Relaxed structures from a DFT study of CH2CHCHCH2 adsorbed on Rh(111)

They can include metastable forms and reference structures, such as a clean host or a free molecule. Learned potentials proposed many of the starting structures, and made any amorphous part.

A slab (C4H6Rh64), relaxed in rev-vdW-DF2 with the first 32 atoms held:
74
Lattice="10.7803 0 0 -5.3901 9.336 0 0 0 22.5" pbc="T T F"
Rh 0 1.556 6
Rh 2.695 1.556 6
Rh 5.39 1.556 6
Rh 8.085 1.556 6
Rh -1.347 3.89 6
Rh 1.347 3.89 6
Rh 4.043 3.89 6
Rh 6.738 3.89 6
Rh -2.695 6.224 6
Rh 0 6.224 6
Rh 2.695 6.224 6
Rh 5.39 6.224 6
Rh -4.043 8.558 6
Rh -1.348 8.558 6
Rh 1.348 8.558 6
Rh 4.043 8.558 6
Rh 1.347 0.778 8.2
Rh 4.043 0.778 8.2
Rh 6.738 0.778 8.2
Rh 9.433 0.778 8.2
Rh 0 3.112 8.2
Rh 2.695 3.112 8.2
Rh 5.39 3.112 8.2
Rh 8.085 3.112 8.2
Rh -1.347 5.446 8.2
Rh 1.347 5.446 8.2
Rh 4.043 5.446 8.2
Rh 6.738 5.446 8.2
Rh -2.695 7.78 8.2
Rh 0 7.78 8.2
Rh 2.695 7.78 8.2
Rh 5.39 7.78 8.2
Rh 2.689 0.003 10.361
Rh 5.392 0.009 10.358
Rh 8.078 0.024 10.387
Rh 10.77 0.008 10.358
Rh 1.334 2.335 10.365
Rh 4.05 2.336 10.361
Rh 6.742 2.348 10.401
Rh 9.41 2.334 10.38
Rh -0.015 4.665 10.365
Rh 2.698 4.668 10.361
Rh 5.397 4.663 10.38
Rh 8.067 4.66 10.381
Rh -1.355 7.001 10.359
Rh 1.345 7.009 10.358
Rh 4.039 7.007 10.367
Rh 6.733 7.003 10.358
Rh 5.351 1.54 12.516
Rh 0.018 1.562 12.522
Rh 2.686 1.559 12.525
Rh -1.331 3.918 12.513
Rh 1.342 3.897 12.526
Rh 4.011 3.894 12.523
Rh -0.004 6.23 12.53
Rh 2.68 6.226 12.529
Rh 5.377 6.249 12.522
Rh -2.696 6.253 12.516
Rh 1.328 8.541 12.518
Rh 4.043 8.539 12.522
Rh -4.045 8.566 12.526
Rh -1.357 8.56 12.529
Rh 8.094 1.515 12.734
Rh 6.718 3.933 12.728
C 7.372 3.463 14.746
C 8.677 1.299 14.808
C 7.447 2.005 14.75
C 6.139 4.167 14.801
H 6.517 1.469 14.978
H 9.6 1.849 15.021
H 5.218 3.618 15.024
H 8.302 4.002 14.973
H 8.675 0.258 15.137
H 6.139 5.212 15.12

A slab (C4H6Rh64), relaxed in rev-vdW-DF2 with the first 32 atoms held:
74
Lattice="10.7803 0 0 -5.3901 9.336 0 0 0 22.5" pbc="T T F"
Rh 0 1.556 6
Rh 2.695 1.556 6
Rh 5.39 1.556 6
Rh 8.085 1.556 6
Rh -1.347 3.89 6
Rh 1.347 3.89 6
Rh 4.043 3.89 6
Rh 6.738 3.89 6
Rh -2.695 6.224 6
Rh 0 6.224 6
Rh 2.695 6.224 6
Rh 5.39 6.224 6
Rh -4.043 8.558 6
Rh -1.348 8.558 6
Rh 1.348 8.558 6
Rh 4.043 8.558 6
Rh 1.347 0.778 8.2
Rh 4.043 0.778 8.2
Rh 6.738 0.778 8.2
Rh 9.433 0.778 8.2
Rh 0 3.112 8.2
Rh 2.695 3.112 8.2
Rh 5.39 3.112 8.2
Rh 8.085 3.112 8.2
Rh -1.347 5.446 8.2
Rh 1.347 5.446 8.2
Rh 4.043 5.446 8.2
Rh 6.738 5.446 8.2
Rh -2.695 7.78 8.2
Rh 0 7.78 8.2
Rh 2.695 7.78 8.2
Rh 5.39 7.78 8.2
Rh 2.686 0.004 10.363
Rh 5.393 0.006 10.364
Rh 1.345 2.334 10.363
Rh 6.734 2.337 10.367
Rh 9.429 2.332 10.362
Rh 4.043 2.359 10.39
Rh -0.001 4.67 10.359
Rh 2.698 4.671 10.371
Rh 5.374 4.677 10.383
Rh 8.073 4.673 10.363
Rh -1.354 7.006 10.363
Rh 1.361 6.996 10.376
Rh 4.036 7.008 10.372
Rh 6.713 6.995 10.382
Rh 2.702 9.329 10.377
Rh 5.375 9.328 10.376
Rh -0.007 1.568 12.526
Rh 2.69 1.56 12.526
Rh 5.394 1.551 12.532
Rh 8.085 1.56 12.53
Rh -1.353 3.896 12.527
Rh 1.318 3.875 12.522
Rh 6.761 3.883 12.525
Rh -2.689 6.228 12.529
Rh -0.028 6.227 12.527
Rh -4.012 8.579 12.519
Rh -1.348 8.565 12.529
Rh 1.33 8.57 12.525
Rh 4.052 3.873 12.641
Rh 2.624 6.236 12.555
Rh 5.394 6.248 12.594
Rh 4.062 8.578 12.65
C 3.907 5.591 14.546
H 2.838 5.925 14.614
C 4.131 4.185 14.739
C 4.887 6.641 14.652
C 4.438 8.044 14.669
H 5.115 3.892 15.121
H 5.844 6.391 15.132
H 3.434 8.206 15.093
H 5.173 8.74 15.091
H 3.298 3.608 15.155

A slab (C4H6Rh64), relaxed in rev-vdW-DF2 with the first 32 atoms held:
74
Lattice="10.7803 0 0 -5.3901 9.336 0 0 0 22.5" pbc="T T F"
Rh 0 1.556 6
Rh 2.695 1.556 6
Rh 5.39 1.556 6
Rh 8.085 1.556 6
Rh -1.347 3.89 6
Rh 1.347 3.89 6
Rh 4.043 3.89 6
Rh 6.738 3.89 6
Rh -2.695 6.224 6
Rh 0 6.224 6
Rh 2.695 6.224 6
Rh 5.39 6.224 6
Rh -4.043 8.558 6
Rh -1.348 8.558 6
Rh 1.348 8.558 6
Rh 4.043 8.558 6
Rh 1.347 0.778 8.2
Rh 4.043 0.778 8.2
Rh 6.738 0.778 8.2
Rh 9.433 0.778 8.2
Rh 0 3.112 8.2
Rh 2.695 3.112 8.2
Rh 5.39 3.112 8.2
Rh 8.085 3.112 8.2
Rh -1.347 5.446 8.2
Rh 1.347 5.446 8.2
Rh 4.043 5.446 8.2
Rh 6.738 5.446 8.2
Rh -2.695 7.78 8.2
Rh 0 7.78 8.2
Rh 2.695 7.78 8.2
Rh 5.39 7.78 8.2
Rh 5.385 0.003 10.363
Rh 8.078 0.01 10.363
Rh 1.342 2.337 10.36
Rh 4.043 2.339 10.359
Rh 9.422 2.344 10.358
Rh 6.733 2.356 10.389
Rh -0.014 4.673 10.358
Rh 2.696 4.67 10.36
Rh 5.399 4.666 10.377
Rh 8.068 4.678 10.404
Rh -4.036 6.995 10.378
Rh -1.369 6.995 10.388
Rh 1.335 7.003 10.362
Rh 4.053 6.996 10.365
Rh -2.699 9.333 10.36
Rh 5.389 9.333 10.36
Rh 8.088 1.538 12.524
Rh -0.002 1.554 12.525
Rh 2.687 1.56 12.526
Rh 5.37 1.551 12.524
Rh -1.313 3.868 12.51
Rh 1.347 3.892 12.525
Rh 4.013 3.884 12.521
Rh 0.018 6.232 12.523
Rh 2.684 6.23 12.526
Rh 5.35 6.247 12.509
Rh -4.052 8.586 12.523
Rh -1.353 8.578 12.523
Rh 1.344 8.561 12.529
Rh 4.032 8.565 12.526
Rh 6.729 3.872 12.733
Rh -2.68 6.238 12.733
C 6.528 4.733 14.748
C 7.101 3.433 14.806
C 7.284 5.99 14.752
C -2.079 6.089 14.797
H 8.167 3.311 15.016
H 5.465 4.833 14.995
H -1.472 5.199 14.991
H 6.701 6.88 15.014
H 6.477 2.608 15.158
H -1.635 7.021 15.154

A slab (C4H6Rh64), relaxed in rev-vdW-DF2 with the first 32 atoms held:
74
Lattice="10.7803 0 0 -5.3901 9.336 0 0 0 22.5" pbc="T T F"
Rh 0 1.556 6
Rh 2.695 1.556 6
Rh 5.39 1.556 6
Rh 8.085 1.556 6
Rh -1.347 3.89 6
Rh 1.347 3.89 6
Rh 4.043 3.89 6
Rh 6.738 3.89 6
Rh -2.695 6.224 6
Rh 0 6.224 6
Rh 2.695 6.224 6
Rh 5.39 6.224 6
Rh -4.043 8.558 6
Rh -1.348 8.558 6
Rh 1.348 8.558 6
Rh 4.043 8.558 6
Rh 1.347 0.778 8.2
Rh 4.043 0.778 8.2
Rh 6.738 0.778 8.2
Rh 9.433 0.778 8.2
Rh 0 3.112 8.2
Rh 2.695 3.112 8.2
Rh 5.39 3.112 8.2
Rh 8.085 3.112 8.2
Rh -1.347 5.446 8.2
Rh 1.347 5.446 8.2
Rh 4.043 5.446 8.2
Rh 6.738 5.446 8.2
Rh -2.695 7.78 8.2
Rh 0 7.78 8.2
Rh 2.695 7.78 8.2
Rh 5.39 7.78 8.2
Rh 2.698 0.006 10.364
Rh 10.772 0.004 10.363
Rh 4.039 2.337 10.367
Rh 6.734 2.332 10.362
Rh 9.43 2.334 10.363
Rh 1.348 2.359 10.389
Rh -2.696 4.67 10.36
Rh 0.004 4.671 10.372
Rh 2.679 4.677 10.382
Rh 5.378 4.673 10.364
Rh -1.333 6.996 10.377
Rh 1.341 7.008 10.372
Rh 4.018 6.994 10.383
Rh 6.731 7.007 10.363
Rh 0.007 9.33 10.377
Rh 2.68 9.329 10.375
Rh -0.004 1.561 12.526
Rh 2.699 1.552 12.531
Rh 5.39 1.562 12.53
Rh 8.079 1.57 12.526
Rh -1.376 3.876 12.522
Rh 4.067 3.884 12.525
Rh 6.733 3.896 12.527
Rh -2.722 6.228 12.527
Rh 5.397 6.228 12.529
Rh -4.042 8.566 12.529
Rh -1.365 8.571 12.525
Rh 4.074 8.58 12.519
Rh 1.358 3.873 12.639
Rh -0.07 6.237 12.557
Rh 2.698 6.25 12.596
Rh 1.368 8.581 12.648
C 1.225 5.609 14.542
H 0.155 5.947 14.608
C 1.444 4.201 14.734
C 2.205 6.659 14.656
C 1.754 8.061 14.669
H 2.427 3.905 15.118
H 3.161 6.41 15.135
H 0.75 8.223 15.094
H 2.488 8.761 15.087
H 0.608 3.629 15.152

A slab (C4H6Rh64), relaxed in rev-vdW-DF2 with the first 32 atoms held:
74
Lattice="10.7803 0 0 -5.3901 9.336 0 0 0 22.5" pbc="T T F"
Rh 0 1.556 6
Rh 2.695 1.556 6
Rh 5.39 1.556 6
Rh 8.085 1.556 6
Rh -1.347 3.89 6
Rh 1.347 3.89 6
Rh 4.043 3.89 6
Rh 6.738 3.89 6
Rh -2.695 6.224 6
Rh 0 6.224 6
Rh 2.695 6.224 6
Rh 5.39 6.224 6
Rh -4.043 8.558 6
Rh -1.348 8.558 6
Rh 1.348 8.558 6
Rh 4.043 8.558 6
Rh 1.347 0.778 8.2
Rh 4.043 0.778 8.2
Rh 6.738 0.778 8.2
Rh 9.433 0.778 8.2
Rh 0 3.112 8.2
Rh 2.695 3.112 8.2
Rh 5.39 3.112 8.2
Rh 8.085 3.112 8.2
Rh -1.347 5.446 8.2
Rh 1.347 5.446 8.2
Rh 4.043 5.446 8.2
Rh 6.738 5.446 8.2
Rh -2.695 7.78 8.2
Rh 0 7.78 8.2
Rh 2.695 7.78 8.2
Rh 5.39 7.78 8.2
Rh 2.692 0.001 10.365
Rh 1.334 2.343 10.363
Rh 4.037 2.336 10.363
Rh 6.735 2.331 10.363
Rh 9.427 2.339 10.364
Rh -2.697 4.675 10.362
Rh -0.003 4.687 10.378
Rh 2.688 4.689 10.378
Rh 5.383 4.677 10.361
Rh -4.047 7.01 10.363
Rh -1.339 7.003 10.374
Rh 1.342 7.001 10.371
Rh 4.034 7.014 10.369
Rh 0.016 9.325 10.383
Rh 2.69 9.327 10.386
Rh 5.364 9.334 10.386
Rh -0.009 1.576 12.527
Rh 2.678 1.569 12.528
Rh 5.373 1.578 12.528
Rh 8.067 1.597 12.527
Rh -1.359 3.904 12.528
Rh 1.339 3.888 12.527
Rh 4.042 3.883 12.527
Rh 6.726 3.898 12.527
Rh -2.717 6.23 12.529
Rh 5.406 6.222 12.52
Rh -4.054 8.57 12.529
Rh -1.397 8.588 12.519
Rh -0.041 6.245 12.645
Rh 2.714 6.182 12.554
Rh 1.309 8.56 12.598
Rh 4.046 8.589 12.638
C 2.577 7.62 14.539
H 2.814 6.524 14.607
C 0.19 6.856 14.666
C 1.18 7.947 14.657
C 3.693 8.508 14.729
H 8.851 0.174 15.109
H 0.549 5.907 15.095
H -0.785 7.143 15.08
H 0.919 8.899 15.138
H 4.6 8.066 15.156
